Relaxed structures: P6422 TaSi2(10-10) on Fm-3m CaS(100)

3 cells of TaSi2(10-10) on 6 of CaS(100), with [1-21-3] along [011]; the film is strained by +4.6% and −1.1% in the plane and −0.5% along its normal. The learned potential PET-MAD placed the film on the substrate, for up to three pairs of terminations. DFT then relaxed up to 6 Å on each side of the interface, with the rest of the substrate held and the rest of the film rigid, and the same atoms of each slab alone.

The interface (42 Ca, 42 S, 54 Si and 27 Ta atoms), relaxed in r2SCAN+rVV10:
165
Lattice="8.0386 0 0 0 12.0579 0 0 0 44.8" pbc="T T F"
S 2.013 2.008 7.154
S 6.032 2.008 7.154
Ca 0.003 4.017 7.236
Ca 4.023 4.017 7.236
S 2.013 6.027 7.154
S 6.032 6.027 7.154
Ca 0.003 8.036 7.236
Ca 4.023 8.036 7.236
S 2.013 10.046 7.154
S 6.032 10.046 7.154
Ca 0.003 12.055 7.236
Ca 4.023 12.055 7.236
S 0 -0.001 10.029
S 4.02 -0.001 10.029
Ca 2.012 2.009 9.994
Ca 6.031 2.009 9.994
S 0 4.019 10.029
S 4.02 4.019 10.029
Ca 2.012 6.028 9.994
Ca 6.031 6.028 9.994
S 0 8.038 10.029
S 4.02 8.038 10.029
Ca 2.012 10.047 9.994
Ca 6.031 10.047 9.994
Ca 0 0 12.852
Ca 4.019 0 12.852
S 2.01 2.01 12.852
S 6.029 2.01 12.852
Ca 0 4.019 12.852
Ca 4.019 4.019 12.852
S 2.01 6.029 12.852
S 6.029 6.029 12.852
Ca 0 8.039 12.852
Ca 4.019 8.039 12.852
S 2.01 10.048 12.852
S 6.029 10.048 12.852
S 0 0 15.694
S 4.019 0 15.694
Ca 2.01 2.01 15.694
Ca 6.029 2.01 15.694
S 0 4.019 15.694
S 4.019 4.019 15.694
Ca 2.01 6.029 15.694
Ca 6.029 6.029 15.694
S 0 8.039 15.694
S 4.019 8.039 15.694
Ca 2.01 10.048 15.694
Ca 6.029 10.048 15.694
Ca 0 0 18.536
Ca 4.019 0 18.536
S 2.01 2.01 18.536
S 6.029 2.01 18.536
Ca 0 4.019 18.536
Ca 4.019 4.019 18.536
S 2.01 6.029 18.536
S 6.029 6.029 18.536
Ca 0 8.039 18.536
Ca 4.019 8.039 18.536
S 2.01 10.048 18.536
S 6.029 10.048 18.536
S 0.01 0.019 21.337
Ca 2.015 2.022 21.342
S 4.019 4.02 21.348
Ca 6.022 6.018 21.343
S 8.027 8.022 21.336
Ca 6.032 2.03 21.354
S 8.038 4.02 21.41
Ca 2.005 6.009 21.354
S 4.021 8.072 21.394
Ca 6.058 10.039 21.401
Ca 1.979 10.06 21.401
S 4.016 12.026 21.395
Ca 7.978 0.139 24.108
S 6.009 2.042 24.088
S 2.027 5.999 24.089
Ca 0.058 7.903 24.107
S 2.092 1.969 24.218
Ca 4.018 4.02 24.161
S 5.941 6.075 24.218
Ca 3.893 8.11 24.206
Ca 4.141 11.991 24.211
S 6.225 9.976 24.334
S 1.811 10.123 24.332
Ca 8.035 4.022 24.431
Ta 2.561 2.008 26.641
Ta 5.456 6.038 26.64
Ta 8.025 10.051 26.561
Si 6.885 0.18 27.17
Si 6.511 3.798 27.209
Si 1.503 4.249 27.21
Si 1.13 7.865 27.17
Si 4.231 8.189 27.198
Si 3.783 11.913 27.198
Si 4.007 4.024 27.535
Si 6.701 8.091 27.718
Si 1.313 12.012 27.716
Ta 5.121 1.743 28.502
Ta 0.203 2.268 28.49
Ta 7.811 5.777 28.49
Ta 2.892 6.304 28.503
Ta 2.485 9.756 28.512
Ta 5.528 10.347 28.511
Si 8.026 10.053 29.288
Si 2.675 2.02 29.354
Si 5.339 6.026 29.353
Si 6.86 0.247 29.86
Si 6.495 3.772 29.868
Si 1.518 4.274 29.868
Si 1.153 7.8 29.86
Si 4.198 8.277 29.88
Si 3.815 11.828 29.879
Ta 1.317 0.007 30.584
Ta 4.006 4.024 30.609
Ta 6.696 8.04 30.584
Si 5.109 1.647 31.181
Si 0.23 2.392 31.179
Si 7.783 5.655 31.179
Si 2.904 6.399 31.18
Si 2.426 9.677 31.177
Si 5.587 10.428 31.177
Si 2.666 2.011 31.911
Si 5.346 6.036 31.911
Si 8.026 10.052 31.903
Ta 6.907 0.332 32.6
Ta 6.465 3.695 32.597
Ta 1.548 4.351 32.6
Ta 1.106 7.714 32.597
Ta 4.228 8.37 32.6
Ta 3.785 11.733 32.597
Si 1.327 0.005 33.383
Si 4.006 4.024 33.383
Si 6.686 8.043 33.383
Si 5.141 1.751 33.959
Si 0.195 2.28 33.956
Si 7.821 5.77 33.959
Si 2.874 6.3 33.956
Si 2.462 9.79 33.959
Si 5.554 10.319 33.956
Ta 2.666 2.011 34.648
Ta 5.345 6.031 34.648
Ta 8.025 10.05 34.648
Si 6.901 0.407 35.208
Si 6.479 3.623 35.209
Si 1.542 4.426 35.208
Si 1.12 7.642 35.209
Si 4.222 8.445 35.208
Si 3.8 11.661 35.209
Si 1.327 0 36.026
Si 4.007 4.019 36.026
Si 6.686 8.038 36.026
Ta 5.088 1.655 36.658
Ta 0.257 2.368 36.651
Ta 7.767 5.674 36.658
Ta 2.936 6.387 36.651
Ta 2.408 9.693 36.658
Ta 5.616 10.407 36.651
Si 2.669 2.008 37.419
Si 5.349 6.027 37.419
Si 8.028 10.046 37.419
Si 7.171 0.333 37.703
Si 6.226 3.684 37.707
Si 1.812 4.352 37.703
Si 0.867 7.703 37.707
Si 4.491 8.371 37.703
Si 3.547 11.722 37.707

The strained slab of P6422 TaSi2(10-10) alone (54 Si and 27 Ta atoms), relaxed in r2SCAN+rVV10:
81
Lattice="8.0386 0 0 0 12.0579 0 0 0 24" pbc="T T F"
Ta 2.663 2.015 6.514
Ta 5.343 6.035 6.514
Ta 8.022 10.054 6.514
Si 6.822 0.195 6.822
Si 6.545 3.837 6.82
Si 1.463 4.214 6.822
Si 1.186 7.856 6.82
Si 4.143 8.233 6.822
Si 3.865 11.876 6.82
Si 1.324 0.006 7.5
Si 4.003 4.025 7.5
Si 6.683 8.044 7.5
Ta 5.143 1.721 8.222
Ta 0.185 2.31 8.221
Ta 7.822 5.74 8.222
Ta 2.865 6.329 8.221
Ta 2.463 9.76 8.222
Ta 5.544 10.349 8.221
Si 2.664 2.015 9.099
Si 5.343 6.035 9.099
Si 8.023 10.054 9.099
Si 6.867 0.248 9.587
Si 6.5 3.783 9.586
Si 1.508 4.267 9.587
Si 1.141 7.803 9.586
Si 4.187 8.287 9.587
Si 3.82 11.822 9.586
Ta 1.324 0.006 10.328
Ta 4.004 4.025 10.328
Ta 6.683 8.044 10.328
Si 5.102 1.642 10.908
Si 0.227 2.389 10.908
Si 7.782 5.661 10.908
Si 2.906 6.408 10.908
Si 2.423 9.68 10.908
Si 5.586 10.428 10.908
Si 2.664 2.015 11.656
Si 5.344 6.035 11.656
Si 8.023 10.054 11.656
Ta 6.905 0.334 12.333
Ta 6.462 3.697 12.33
Ta 1.546 4.353 12.333
Ta 1.103 7.716 12.33
Ta 4.225 8.372 12.333
Ta 3.783 11.735 12.33
Si 1.324 0.007 13.116
Si 4.004 4.026 13.116
Si 6.683 8.045 13.116
Si 5.138 1.753 13.693
Si 0.192 2.282 13.69
Si 7.818 5.772 13.693
Si 2.872 6.302 13.69
Si 2.459 9.791 13.693
Si 5.551 10.321 13.69
Ta 2.663 2.013 14.381
Ta 5.343 6.033 14.381
Ta 8.022 10.052 14.381
Si 6.898 0.408 14.941
Si 6.477 3.624 14.942
Si 1.539 4.428 14.941
Si 1.118 7.644 14.942
Si 4.219 8.447 14.941
Si 3.797 11.663 14.942
Si 1.325 0.001 15.759
Si 4.004 4.021 15.759
Si 6.684 8.04 15.759
Ta 5.085 1.657 16.391
Ta 0.254 2.37 16.384
Ta 7.764 5.676 16.391
Ta 2.933 6.389 16.384
Ta 2.405 9.695 16.391
Ta 5.613 10.408 16.384
Si 2.666 2.01 17.152
Si 5.346 6.029 17.152
Si 8.025 10.048 17.152
Si 7.168 0.335 17.436
Si 6.223 3.685 17.44
Si 1.809 4.354 17.436
Si 0.864 7.705 17.44
Si 4.489 8.373 17.436
Si 3.544 11.724 17.44

The interface (42 Ca, 42 S, 54 Si and 27 Ta atoms), relaxed in r2SCAN+rVV10:
165
Lattice="8.0386 0 0 0 12.0579 0 0 0 44.8" pbc="T T F"
S 2.013 2.008 7.133
S 6.032 2.008 7.133
S 2.013 6.027 7.133
S 6.032 6.027 7.133
S 2.013 10.046 7.133
S 6.032 10.046 7.133
Ca 0.003 4.017 7.214
Ca 4.023 4.017 7.214
Ca 0.003 8.036 7.214
Ca 4.023 8.036 7.214
Ca 0.003 12.055 7.214
Ca 4.023 12.055 7.214
S 0 -0.001 10.007
S 4.02 -0.001 10.007
Ca 2.012 2.009 9.973
Ca 6.031 2.009 9.973
S 0 4.019 10.007
S 4.02 4.019 10.007
Ca 2.012 6.028 9.973
Ca 6.031 6.028 9.973
S 0 8.038 10.007
S 4.02 8.038 10.007
Ca 2.012 10.047 9.973
Ca 6.031 10.047 9.973
Ca 0 0 12.83
Ca 4.019 0 12.83
S 2.01 2.01 12.83
S 6.029 2.01 12.83
Ca 0 4.019 12.83
Ca 4.019 4.019 12.83
S 2.01 6.029 12.83
S 6.029 6.029 12.83
Ca 0 8.039 12.83
Ca 4.019 8.039 12.83
S 2.01 10.048 12.83
S 6.029 10.048 12.83
S 0 0 15.672
S 4.019 0 15.672
Ca 2.01 2.01 15.672
Ca 6.029 2.01 15.672
S 0 4.019 15.672
S 4.019 4.019 15.672
Ca 2.01 6.029 15.672
Ca 6.029 6.029 15.672
S 0 8.039 15.672
S 4.019 8.039 15.672
Ca 2.01 10.048 15.672
Ca 6.029 10.048 15.672
Ca 0 0 18.514
Ca 4.019 0 18.514
S 2.01 2.01 18.514
S 6.029 2.01 18.514
Ca 0 4.019 18.514
Ca 4.019 4.019 18.514
S 2.01 6.029 18.514
S 6.029 6.029 18.514
Ca 0 8.039 18.514
Ca 4.019 8.039 18.514
S 2.01 10.048 18.514
S 6.029 10.048 18.514
Ca 2.002 2.026 21.326
Ca 5.996 2.02 21.329
Ca 2.041 6.022 21.329
Ca 6.034 6.016 21.326
Ca 2.004 10.045 21.318
Ca 6.033 10.055 21.319
S 4.019 4.021 21.366
S 8.038 4.021 21.358
S 0.018 8.05 21.395
S 4.03 8.064 21.351
S 4.007 12.036 21.351
S 8.018 12.05 21.395
S 1.97 2.021 24.047
S 6.066 6.024 24.048
S 5.873 1.955 24.149
S 2.161 6.091 24.149
Ca 3.893 0.024 24.204
Ca 8.037 4.022 24.244
Ca 4.142 8.021 24.205
S 2.024 9.995 24.181
S 6.01 10.108 24.182
Ca 8.037 0.057 24.308
Ca 8.037 7.989 24.306
Ca 4.017 4.023 24.458
Si 5.335 1.907 26.459
Si 2.694 6.14 26.459
Si 2.401 10.017 26.479
Si 5.628 10.087 26.48
Si 0.273 2.092 26.643
Si 7.753 5.956 26.642
Si 2.764 2.042 27.1
Si 5.262 6.006 27.1
Si 8.034 10.053 27.159
Ta 4.147 8.329 27.746
Ta 3.88 11.777 27.746
Ta 6.862 0.261 27.8
Ta 6.525 3.784 27.782
Ta 1.502 4.264 27.782
Ta 1.165 7.786 27.799
Si 1.365 0.008 28.538
Si 6.662 8.041 28.539
Si 4.013 4.024 28.564
Si 5.183 1.783 29.148
Si 2.843 6.265 29.15
Si 0.194 2.24 29.154
Si 7.833 5.808 29.153
Si 2.506 9.813 29.169
Si 5.521 10.293 29.17
Ta 2.692 2.011 29.884
Ta 5.335 6.036 29.884
Ta 8.033 10.053 29.862
Si 4.247 8.404 30.444
Si 3.779 11.7 30.444
Si 6.94 0.362 30.456
Si 6.454 3.672 30.454
Si 1.572 4.375 30.453
Si 1.087 7.685 30.456
Si 1.339 0.003 31.139
Si 4.014 4.024 31.144
Si 6.689 8.046 31.138
Ta 5.131 1.686 31.854
Ta 0.214 2.342 31.857
Ta 7.811 5.705 31.854
Ta 2.894 6.361 31.857
Ta 2.451 9.724 31.854
Ta 5.574 10.38 31.857
Si 2.673 2.017 32.64
Si 5.352 6.036 32.64
Si 8.032 10.056 32.64
Si 6.869 0.279 33.243
Si 6.517 3.753 33.244
Si 1.51 4.298 33.243
Si 1.158 7.772 33.244
Si 4.189 8.317 33.243
Si 3.837 11.792 33.244
Ta 1.335 0.002 33.898
Ta 4.014 4.021 33.898
Ta 6.694 8.041 33.898
Si 5.123 1.657 34.569
Si 0.223 2.368 34.572
Si 7.803 5.676 34.569
Si 2.903 6.387 34.572
Si 2.443 9.696 34.569
Si 5.582 10.406 34.572
Si 2.674 2.014 35.149
Si 5.354 6.034 35.149
Si 8.033 10.053 35.149
Ta 6.927 0.308 35.93
Ta 6.458 3.713 35.937
Ta 1.568 4.327 35.93
Ta 1.099 7.732 35.937
Ta 4.248 8.346 35.93
Ta 3.778 11.751 35.937
Si 1.328 0.025 36.785
Si 4.008 4.045 36.785
Si 6.687 8.064 36.785
Si 5.154 1.545 37.342
Si 7.833 5.565 37.342
Si 2.474 9.584 37.342
Si 0.217 2.462 37.351
Si 2.897 6.481 37.351
Si 5.576 10.5 37.351
Ta 2.688 2.014 37.702
Ta 5.368 6.034 37.702
Ta 0.009 10.053 37.702

The strained slab of P6422 TaSi2(10-10) alone (54 Si and 27 Ta atoms), relaxed in r2SCAN+rVV10:
81
Lattice="8.0386 0 0 0 12.0579 0 0 0 25.6" pbc="T T F"
Si 5.072 1.943 7.214
Si 0.275 2.079 7.217
Si 7.752 5.963 7.214
Si 2.954 6.098 7.217
Si 2.393 9.982 7.214
Si 5.634 10.118 7.217
Si 2.673 2.012 7.772
Si 5.353 6.032 7.772
Si 8.032 10.051 7.772
Ta 6.854 0.27 8.374
Ta 6.529 3.753 8.374
Ta 1.495 4.29 8.374
Ta 1.17 7.773 8.374
Ta 4.174 8.309 8.374
Ta 3.849 11.792 8.374
Si 1.332 0.004 9.109
Si 4.012 4.023 9.109
Si 6.691 8.042 9.109
Si 5.169 1.764 9.759
Si 0.175 2.262 9.761
Si 7.849 5.783 9.759
Si 2.854 6.281 9.761
Si 2.49 9.802 9.759
Si 5.534 10.3 9.761
Ta 2.672 2.013 10.499
Ta 5.352 6.032 10.499
Ta 8.032 10.051 10.499
Si 6.939 0.358 11.064
Si 6.445 3.668 11.064
Si 1.58 4.378 11.064
Si 1.086 7.687 11.064
Si 4.26 8.397 11.064
Si 3.766 11.706 11.064
Si 1.333 0.004 11.754
Si 4.012 4.023 11.754
Si 6.692 8.043 11.754
Ta 5.131 1.685 12.47
Ta 0.214 2.341 12.473
Ta 7.81 5.704 12.47
Ta 2.894 6.36 12.473
Ta 2.451 9.723 12.47
Ta 5.573 10.38 12.473
Si 2.672 2.017 13.257
Si 5.352 6.036 13.257
Si 8.031 10.055 13.257
Si 6.868 0.278 13.859
Si 6.516 3.752 13.86
Si 1.509 4.298 13.859
Si 1.157 7.772 13.86
Si 4.189 8.317 13.859
Si 3.837 11.791 13.86
Ta 1.335 0.002 14.514
Ta 4.014 4.021 14.514
Ta 6.694 8.04 14.514
Si 5.122 1.657 15.185
Si 0.223 2.367 15.188
Si 7.802 5.676 15.185
Si 2.902 6.386 15.188
Si 2.443 9.695 15.185
Si 5.582 10.406 15.188
Si 2.674 2.014 15.765
Si 5.353 6.033 15.765
Si 8.033 10.053 15.765
Ta 6.927 0.307 16.546
Ta 1.568 4.326 16.546
Ta 4.247 8.346 16.546
Ta 6.457 3.712 16.553
Ta 1.099 7.732 16.553
Ta 3.778 11.751 16.553
Si 1.328 0.025 17.401
Si 4.007 4.044 17.401
Si 6.687 8.063 17.401
Si 5.153 1.545 17.959
Si 0.217 2.461 17.968
Si 7.833 5.564 17.959
Si 2.896 6.48 17.968
Si 2.474 9.583 17.959
Si 5.576 10.499 17.968
Ta 2.688 2.014 18.319
Ta 5.367 6.033 18.319
Ta 0.009 10.053 18.319
